Relaxed surfaces of Ta4C3 (R3m)

Miller indices refer to the conventional cell with roughly a = 3.1 Å, c = 30.7 Å. A slab's termination, or an adsorbate's site, needn't be the most stable one. Unless it was free, the lattice is the bulk crystal's, which may come from another functional.

A (10-17) slab with H added as an adsorbate (24 C, 1 H and 32 Ta atoms), relaxed in RPBE with the first 28 atoms held:
57
Lattice="6.2863 0 0 -1.5716 12.0958 0 0 0 23.2385" pbc="T T F"
Ta 0 0.265 6.311
Ta 3.143 0.265 6.311
C 0 7.714 6.397
C 3.143 7.714 6.397
C 0 4.491 6.617
C 3.143 4.491 6.617
Ta 1.572 9.194 6.591
Ta 4.715 9.194 6.591
Ta 1.572 6.146 6.729
Ta 4.715 6.146 6.729
Ta 1.572 3.014 6.869
Ta 4.715 3.014 6.869
C 1.572 0.787 7.575
C 4.715 0.787 7.575
Ta 0 10.9 8.517
Ta 3.143 10.9 8.517
Ta 0 7.801 8.737
Ta 3.143 7.801 8.737
C 1.572 6.261 8.853
C 4.715 6.261 8.853
C 1.572 3.087 9.027
C 4.715 3.087 9.027
Ta 0 4.697 8.954
Ta 3.143 4.697 8.954
Ta 0 1.44 9.076
Ta 3.143 1.44 9.076
C 1.572 11.423 9.905
C 4.715 11.423 9.905
Ta 1.571 9.43 10.83
Ta 4.715 9.432 10.832
Ta 1.572 6.393 11.041
Ta 4.715 6.389 11.039
C 0 4.857 11.145
C 3.143 4.856 11.145
Ta 1.573 3.272 11.193
Ta 4.714 3.271 11.193
Ta 1.57 0.002 11.367
Ta 4.715 0.001 11.367
C 0 1.649 11.355
C 3.143 1.65 11.358
C 0.002 9.978 12.221
C 3.14 9.979 12.22
Ta -0.001 4.848 13.241
Ta 3.145 4.839 13.241
Ta -0.001 1.796 13.434
Ta 3.143 1.78 13.44
Ta 0.014 8.125 13.359
Ta 3.13 8.127 13.359
C 1.572 3.435 13.577
C 4.715 3.433 13.58
Ta 1.571 10.758 13.598
Ta 4.715 10.816 13.573
C 1.572 0.264 13.751
C 4.713 0.263 13.75
C 1.572 8.82 14.455
C 4.715 8.876 14.568
H 4.715 8.943 15.668

A (10-17) slab with H added as an adsorbate (24 C, 1 H and 32 Ta atoms), relaxed in RPBE with the first 28 atoms held:
57
Lattice="6.2863 0 0 -1.5716 12.0958 0 0 0 23.2385" pbc="T T F"
Ta 0 0.265 6.311
Ta 3.143 0.265 6.311
C 0 7.714 6.397
C 3.143 7.714 6.397
C 0 4.491 6.617
C 3.143 4.491 6.617
Ta 1.572 9.194 6.591
Ta 4.715 9.194 6.591
Ta 1.572 6.146 6.729
Ta 4.715 6.146 6.729
Ta 1.572 3.014 6.869
Ta 4.715 3.014 6.869
C 1.572 0.787 7.575
C 4.715 0.787 7.575
Ta 0 10.9 8.517
Ta 3.143 10.9 8.517
Ta 0 7.801 8.737
Ta 3.143 7.801 8.737
C 1.572 6.261 8.853
C 4.715 6.261 8.853
C 1.572 3.087 9.027
C 4.715 3.087 9.027
Ta 0 4.697 8.954
Ta 3.143 4.697 8.954
Ta 0 1.44 9.076
Ta 3.143 1.44 9.076
C 1.572 11.423 9.905
C 4.715 11.423 9.905
Ta 1.566 9.433 10.833
Ta 4.721 9.432 10.834
Ta 1.564 6.386 11.045
Ta 4.722 6.385 11.046
C 3.143 4.856 11.145
Ta 1.573 3.277 11.192
Ta 4.714 3.271 11.193
C 0 4.847 11.167
Ta 1.569 0.024 11.346
C 3.144 1.655 11.347
Ta 4.717 0.012 11.352
C 0 1.66 11.353
C 0 9.984 12.203
C 3.143 9.984 12.208
Ta 3.145 4.819 13.234
Ta -0.001 4.869 13.301
Ta 3.146 1.74 13.431
Ta -0.001 1.759 13.439
Ta 3.143 8.136 13.381
Ta -0.001 8.072 13.461
C 1.565 3.419 13.564
C 4.723 3.42 13.563
Ta 1.563 10.739 13.584
Ta 4.723 10.745 13.585
C 1.571 0.248 13.742
C 4.715 0.246 13.744
H 0.002 6.36 14.466
C 1.585 8.883 14.488
C 4.7 8.882 14.487

A (10-17) slab with OH added as an adsorbate (24 C, 1 H, 1 O and 32 Ta atoms), relaxed in RPBE with the first 28 atoms held:
58
Lattice="6.2863 0 0 -1.5716 12.0958 0 0 0 23.2385" pbc="T T F"
C 1.572 8.876 6.249
C 4.715 8.876 6.249
C 1.572 0.253 6.966
C 4.715 0.253 6.966
C 1.572 3.42 7.129
C 4.715 3.42 7.129
Ta 1.572 10.752 7.124
Ta 4.715 10.752 7.124
Ta 0 1.752 7.283
Ta 3.143 1.752 7.283
Ta 0 8.129 7.339
Ta 3.143 8.129 7.339
Ta 0 4.836 7.458
Ta 3.143 4.836 7.458
C 0 9.994 8.517
C 3.143 9.994 8.517
Ta 1.572 0.011 9.345
Ta 4.715 0.011 9.345
C 0 1.658 9.395
C 3.143 1.658 9.395
Ta 1.572 3.268 9.468
Ta 4.715 3.268 9.468
C 0 4.832 9.569
C 3.143 4.832 9.569
Ta 1.572 6.372 9.685
Ta 4.715 6.372 9.685
Ta 1.572 9.471 9.905
Ta 4.715 9.471 9.905
C 1.573 11.413 10.824
C 4.714 11.405 10.822
Ta 0.001 1.447 11.63
Ta 3.144 1.443 11.621
C 1.57 3.108 11.711
C 4.716 3.107 11.709
Ta -0.003 4.712 11.718
Ta 3.144 4.711 11.72
C 1.57 6.271 11.875
C 4.713 6.27 11.881
Ta 0 7.85 11.984
Ta 3.141 7.852 11.985
Ta -0.002 10.864 12.226
Ta 3.148 10.863 12.232
C 1.564 0.792 13.133
C 4.723 0.793 13.128
Ta 1.571 3.026 13.842
Ta 4.714 3.025 13.84
Ta 1.569 6.133 13.981
Ta 4.713 6.151 13.986
C -0.001 4.5 14.088
C 3.142 4.5 14.093
Ta 1.567 9.179 14.067
C -0.014 7.712 14.329
C 3.15 7.709 14.324
Ta 4.711 9.197 14.323
Ta -0.002 0.225 14.413
Ta 3.144 0.285 14.374
O 4.743 10.72 15.881
H -0.662 10.708 16.305

A (10-17) slab with OH added as an adsorbate (24 C, 1 H, 1 O and 32 Ta atoms), relaxed in RPBE with the first 28 atoms held:
58
Lattice="6.2863 0 0 -1.5716 12.0958 0 0 0 23.2385" pbc="T T F"
Ta 0 0.265 6.311
Ta 3.143 0.265 6.311
C 0 7.714 6.397
C 3.143 7.714 6.397
C 0 4.491 6.617
C 3.143 4.491 6.617
Ta 1.572 9.194 6.591
Ta 4.715 9.194 6.591
Ta 1.572 6.146 6.729
Ta 4.715 6.146 6.729
Ta 1.572 3.014 6.869
Ta 4.715 3.014 6.869
C 1.572 0.787 7.575
C 4.715 0.787 7.575
Ta 0 10.9 8.517
Ta 3.143 10.9 8.517
Ta 0 7.801 8.737
Ta 3.143 7.801 8.737
C 1.572 6.261 8.853
C 4.715 6.261 8.853
C 1.572 3.087 9.027
C 4.715 3.087 9.027
Ta 0 4.697 8.954
Ta 3.143 4.697 8.954
Ta 0 1.44 9.076
Ta 3.143 1.44 9.076
C 1.572 11.423 9.905
C 4.715 11.423 9.905
Ta 1.586 9.432 10.83
Ta 4.711 9.434 10.832
C -0.002 4.858 11.136
Ta 1.586 6.378 11.054
Ta 4.695 6.38 11.059
Ta 1.574 3.274 11.192
Ta 4.708 3.282 11.194
C 3.14 4.84 11.177
Ta 1.577 0.012 11.35
Ta 4.713 0.021 11.349
C -0.001 1.657 11.345
C 3.143 1.659 11.352
C 0.008 9.994 12.202
C 3.148 9.986 12.207
Ta -0.01 4.824 13.218
Ta 0.003 1.739 13.427
Ta 3.142 1.755 13.439
Ta 3.123 4.86 13.359
Ta 0.013 8.154 13.356
C 4.7 3.408 13.548
Ta 3.173 8.096 13.488
C 1.57 3.412 13.558
Ta 1.586 10.749 13.585
Ta 4.715 10.752 13.582
C 4.715 0.253 13.743
C 1.575 0.248 13.751
C 1.557 8.884 14.489
C 4.764 8.908 14.494
O 3.13 6.287 14.84
H 2.343 6.409 15.397

A (0001) slab with H added as an adsorbate (12 C, 1 H and 16 Ta atoms), relaxed in RPBE with the first 16 atoms held:
29
Lattice="6.2863 0 0 -3.1432 5.4441 0 0 0 22.6718" pbc="T T F"
Ta 0 0 6.233
Ta 3.143 0 6.233
Ta -1.572 2.722 6.233
Ta 1.572 2.722 6.233
C 1.572 0.907 7.365
C 4.715 0.907 7.365
C 0 3.629 7.365
C 3.143 3.629 7.365
Ta 0 1.815 8.737
Ta 3.143 1.815 8.737
Ta -1.572 4.537 8.737
Ta 1.572 4.537 8.737
C 1.572 0.907 10.113
C 4.715 0.907 10.113
C 0 3.629 10.113
C 3.143 3.629 10.113
Ta 0 0.003 11.447
Ta 3.143 0 11.449
Ta -1.569 2.721 11.447
Ta 1.57 2.721 11.447
C 0 1.815 12.717
C 3.143 1.817 12.758
C -1.573 4.536 12.758
C 1.573 4.536 12.758
Ta 1.561 0.914 13.938
Ta 4.725 0.913 13.939
Ta 0 3.617 13.938
Ta 3.143 3.63 13.941
H -0.001 5.444 14.919

A (0001) slab with H added as an adsorbate (12 C, 1 H and 16 Ta atoms), relaxed in RPBE with the first 16 atoms held:
29
Lattice="6.2863 0 0 -3.1432 5.4441 0 0 0 22.6718" pbc="T T F"
Ta 1.572 0.907 6.235
Ta 4.715 0.907 6.235
Ta 0 3.629 6.235
Ta 3.143 3.629 6.235
C 0 1.815 7.422
C 3.143 1.815 7.422
C -1.572 4.537 7.422
C 1.572 4.537 7.422
Ta 0 0 8.728
Ta 3.143 0 8.728
Ta -1.572 2.722 8.728
Ta 1.572 2.722 8.728
C 1.572 0.907 10.059
C 4.715 0.907 10.059
C 0 3.629 10.059
C 3.143 3.629 10.059
Ta 0.003 1.817 11.436
Ta 3.14 1.817 11.436
Ta -1.572 4.537 11.427
Ta 1.572 4.533 11.436
C 1.571 0.905 12.811
C 4.715 0.907 12.785
C -0.002 3.63 12.811
C 3.145 3.631 12.811
Ta 3.144 0 13.944
Ta 6.284 0.001 13.944
Ta 1.571 2.722 13.944
Ta 4.714 2.72 13.944
H -1.572 4.537 14.978

A (0001) slab with OH added as an adsorbate (12 C, 1 H, 1 O and 16 Ta atoms), relaxed in RPBE with the first 16 atoms held:
30
Lattice="6.2863 0 0 -3.1432 5.4441 0 0 0 22.6718" pbc="T T F"
Ta 0 0 6.233
Ta 3.143 0 6.233
Ta -1.572 2.722 6.233
Ta 1.572 2.722 6.233
C 1.572 0.907 7.365
C 4.715 0.907 7.365
C 0 3.629 7.365
C 3.143 3.629 7.365
Ta 0 1.815 8.737
Ta 3.143 1.815 8.737
Ta -1.572 4.537 8.737
Ta 1.572 4.537 8.737
C 1.572 0.907 10.113
C 4.715 0.907 10.113
C 0 3.629 10.113
C 3.143 3.629 10.113
Ta 3.143 0 11.433
Ta 1.583 2.729 11.444
Ta 4.703 2.729 11.444
Ta 3.143 5.431 11.444
C 0 1.815 12.722
C 3.143 1.82 12.757
C -1.577 4.534 12.757
C 1.576 4.534 12.757
Ta 3.143 3.629 13.932
Ta 1.573 0.906 13.953
Ta 4.713 0.906 13.953
Ta 0 3.631 13.953
O 0 1.814 15.335
H 0 1.814 16.303

A (0001) slab with OH added as an adsorbate (12 C, 1 H, 1 O and 16 Ta atoms), relaxed in RPBE with the first 16 atoms held:
30
Lattice="6.2863 0 0 -3.1432 5.4441 0 0 0 22.6718" pbc="T T F"
Ta 1.572 0.907 6.235
Ta 4.715 0.907 6.235
Ta 0 3.629 6.235
Ta 3.143 3.629 6.235
C 0 1.815 7.422
C 3.143 1.815 7.422
C -1.572 4.537 7.422
C 1.572 4.537 7.422
Ta 0 0 8.728
Ta 3.143 0 8.728
Ta -1.572 2.722 8.728
Ta 1.572 2.722 8.728
C 1.572 0.907 10.059
C 4.715 0.907 10.059
C 0 3.629 10.059
C 3.143 3.629 10.059
Ta -0.014 1.823 11.432
Ta 3.157 1.823 11.432
Ta -1.572 4.521 11.432
Ta 1.572 4.537 11.417
C 1.572 0.907 12.785
C 4.715 0.912 12.815
C -0.004 3.627 12.815
C 3.148 3.627 12.815
Ta -1.572 2.722 13.939
Ta 0.001 0.001 13.969
Ta 3.142 0.001 13.969
Ta 1.572 2.721 13.969
O 1.571 0.907 15.367
H 1.571 0.907 16.336

A (0001) slab with OH added as an adsorbate (12 C, 1 H, 1 O and 16 Ta atoms), relaxed in RPBE with the first 16 atoms held:
30
Lattice="6.2863 0 0 -3.1432 5.4441 0 0 0 22.6718" pbc="T T F"
Ta 1.572 0.907 6.235
Ta 4.715 0.907 6.235
Ta 0 3.629 6.235
Ta 3.143 3.629 6.235
C 0 1.815 7.422
C 3.143 1.815 7.422
C -1.572 4.537 7.422
C 1.572 4.537 7.422
Ta 0 0 8.728
Ta 3.143 0 8.728
Ta -1.572 2.722 8.728
Ta 1.572 2.722 8.728
C 1.572 0.907 10.059
C 4.715 0.907 10.059
C 0 3.629 10.059
C 3.143 3.629 10.059
Ta 0.008 1.819 11.432
Ta 3.135 1.819 11.432
Ta -1.572 4.537 11.437
Ta 1.572 4.527 11.432
C 1.571 0.894 12.811
C 4.715 0.907 12.757
C -0.012 3.636 12.812
C 3.155 3.636 12.811
Ta 3.17 0.016 13.939
Ta 6.259 0.016 13.939
Ta 1.572 2.722 13.894
Ta 4.714 2.691 13.939
O -1.571 4.537 15.304
H -1.57 4.537 16.271

A (0001) slab (6 C and 8 Ta atoms), relaxed in r2SCAN with the first 6 atoms held:
14
Lattice="3.1186 0 0 -1.5593 2.7008 0 0 0 32.8345" pbc="T T F"
Ta 0 0 12.658
C 0 1.801 13.922
Ta 1.559 0.9 15.17
Ta 0 1.801 17.664
C 0 0 18.826
Ta 1.559 0.9 20.187
Ta 0 0 7.479
C 1.559 0.9 8.595
Ta 0 1.801 9.965
C 1.559 0.9 11.329
C 0 0 21.557
Ta 0 1.801 22.881
C 1.559 0.9 24.172
Ta 0 0 25.359

A (10-11) slab (12 C and 16 Ta atoms), relaxed in r2SCAN with the first 12 atoms held:
28
Lattice="3.1186 0 0 -1.5593 10.2539 0 0 0 26.1017" pbc="T T F"
C 0 6.673 10.917
C 0 3.955 11.157
Ta 1.559 8.065 11.698
Ta 1.559 2.877 12.155
C 0 9.403 12.484
Ta 0 5.469 12.831
Ta 0 0.472 13.271
C 1.559 6.91 13.607
C 1.559 4.192 13.847
Ta 0 8.302 14.388
Ta 0 3.114 14.846
C 1.559 9.64 15.174
Ta 0 5.062 7.704
C 1.559 6.487 8.169
C 1.559 3.657 8.4
Ta 0 7.722 9.113
Ta 0 2.678 9.487
C 1.559 9.193 9.707
Ta 1.56 5.232 10.165
Ta 1.559 0.186 10.523
Ta 1.559 5.765 15.614
Ta 1.559 0.746 15.92
C 0 7.179 16.345
C 0 4.483 16.647
Ta 1.559 8.584 16.974
Ta 1.56 3.31 17.4
C 0 9.853 17.939
Ta 0 0.966 18.385

A (10-17) slab (15 C and 20 Ta atoms), relaxed in r2SCAN with the first 12 atoms held:
35
Lattice="3.1186 0 0 -1.5593 12.0018 0 0 0 25.4702" pbc="T T F"
Ta 1.559 3.244 10.689
C 0 4.792 10.791
Ta 1.559 6.327 10.902
Ta 1.559 9.395 11.125
C 1.559 11.329 12.047
Ta 0 1.431 12.865
C 1.559 3.067 12.913
Ta 0 4.662 12.987
C 1.559 6.211 13.09
Ta 0 7.745 13.2
Ta 0 10.813 13.423
C 1.559 0.746 14.346
C 1.56 8.812 7.507
C 1.559 0.246 8.222
C 1.559 3.401 8.37
Ta 1.559 10.662 8.378
Ta 0 1.736 8.507
Ta 0.001 8.045 8.568
Ta 0 4.812 8.684
C 0 9.896 9.75
Ta 1.559 0.024 10.597
C 0 1.644 10.584
Ta 1.559 2.858 15.157
C 0 4.505 15.237
Ta 1.559 6.106 15.241
C 0 7.645 15.398
Ta 1.559 9.205 15.496
Ta 0 0.198 15.718
C 0 2.185 16.654
Ta 0 4.411 17.351
Ta -0.001 7.528 17.486
C 1.559 5.889 17.58
Ta -0.001 10.559 17.656
C 1.559 9.09 17.824
Ta 1.56 1.674 17.901

A (10-14) slab (15 C and 20 Ta atoms), relaxed in r2SCAN with the first 12 atoms held:
35
Lattice="3.1186 0 0 0 10.8304 0 0 0 27.6251" pbc="T T F"
Ta 1.559 0.896 11.665
Ta 1.559 3.846 12.534
Ta 0 6.525 12.544
C 1.559 8.113 12.939
Ta 0 9.656 13.349
C 1.559 0.317 13.778
C 1.559 5.541 13.846
Ta 0 1.794 14.212
Ta 0 4.744 15.081
Ta 1.559 7.423 15.091
C 0 9.011 15.486
Ta 1.559 10.554 15.896
Ta 0 4.952 7.641
C 1.559 6.437 7.764
Ta 0 7.834 8.41
C 1.559 3.758 8.638
C 1.559 9.448 8.593
Ta 0 10.73 9.22
Ta 0 2.925 9.838
Ta 1.559 5.644 10.019
C 0 7.231 10.392
Ta 1.559 8.763 10.875
C 0 4.585 11.241
C 0 10.252 11.263
C 0 1.211 16.34
C 0 6.47 16.369
Ta 1.559 2.73 16.741
Ta 1.559 5.638 17.574
Ta 0 8.4 17.729
C 1.559 9.948 18.074
Ta 0 0.646 18.35
C 1.559 2.096 19.004
C 1.559 7.363 19.038
Ta 0 3.541 19.137
Ta 0 6.328 19.908

A (1 0 -1 10) slab (36 C and 48 Ta atoms), relaxed in r2SCAN with the first 30 atoms held:
84
Lattice="6.2371 0 0 0 13.6153 0 0 0 27.0567" pbc="T T F"
Ta 0 13.103 11.502
Ta 3.119 13.103 11.502
Ta 0 10.042 11.801
Ta 3.119 10.042 11.801
C 1.559 8.51 11.95
C 4.678 8.51 11.95
C 0 1.55 12.085
C 3.119 1.55 12.085
Ta 0 6.967 12.111
Ta 3.119 6.967 12.111
C 1.559 5.382 12.307
C 4.678 5.382 12.307
Ta 0 3.761 12.536
Ta 3.119 3.761 12.536
Ta 1.559 1.274 13.528
Ta 4.678 1.274 13.528
Ta 1.559 11.828 13.827
Ta 4.678 11.828 13.827
C 0 10.296 13.977
C 3.119 10.296 13.977
C 1.559 3.336 14.111
C 4.678 3.336 14.111
Ta 1.559 8.753 14.137
Ta 4.678 8.753 14.137
C 0 7.168 14.333
C 3.119 7.168 14.333
Ta 1.559 5.547 14.562
Ta 4.678 5.547 14.562
Ta 0 3.06 15.554
Ta 3.119 3.06 15.554
Ta 0 9.55 7.72
C 1.567 4.915 7.809
C 4.67 4.915 7.809
Ta 3.119 6.34 7.844
Ta 0 6.358 7.875
C 0 11.581 8.041
C 3.119 11.879 8.071
C 1.55 1.773 8.154
C 4.687 1.773 8.154
Ta 0 3.319 8.207
Ta 3.119 3.314 8.203
Ta 0 0.241 8.569
Ta 3.119 0.25 8.575
Ta 1.623 11.337 9.352
Ta 4.615 11.337 9.352
Ta 1.52 8.285 9.767
Ta 4.717 8.285 9.767
C 3.119 6.752 9.892
C 0 6.716 9.951
Ta 1.569 5.184 10.14
Ta 4.668 5.184 10.14
C 1.554 13.385 10.067
C 4.683 13.385 10.067
C 0 3.583 10.262
C 3.119 3.575 10.26
Ta 1.551 1.97 10.526
Ta 4.686 1.97 10.526
Ta 0 0.029 15.837
Ta 3.119 0.02 15.839
C 1.564 12.092 16.001
C 4.673 12.092 16.001
C 0 5.143 16.142
Ta 3.119 10.533 16.111
Ta 0 10.559 16.098
C 3.119 5.128 16.181
C 1.556 8.969 16.348
C 4.681 8.969 16.348
Ta 0 7.371 16.525
Ta 3.119 7.32 16.641
Ta 1.517 4.896 17.554
Ta 4.72 4.896 17.554
Ta 1.564 1.703 17.733
Ta 4.673 1.703 17.733
C 0 0.297 18.146
Ta 1.57 12.326 18.081
Ta 4.667 12.326 18.081
C 3.119 0.301 18.165
C 1.641 6.949 18.255
C 4.596 6.949 18.255
Ta 1.512 9.247 18.414
Ta 4.725 9.247 18.414
C 0 10.749 18.417
C 3.119 10.695 18.49
Ta 0 6.839 19.366
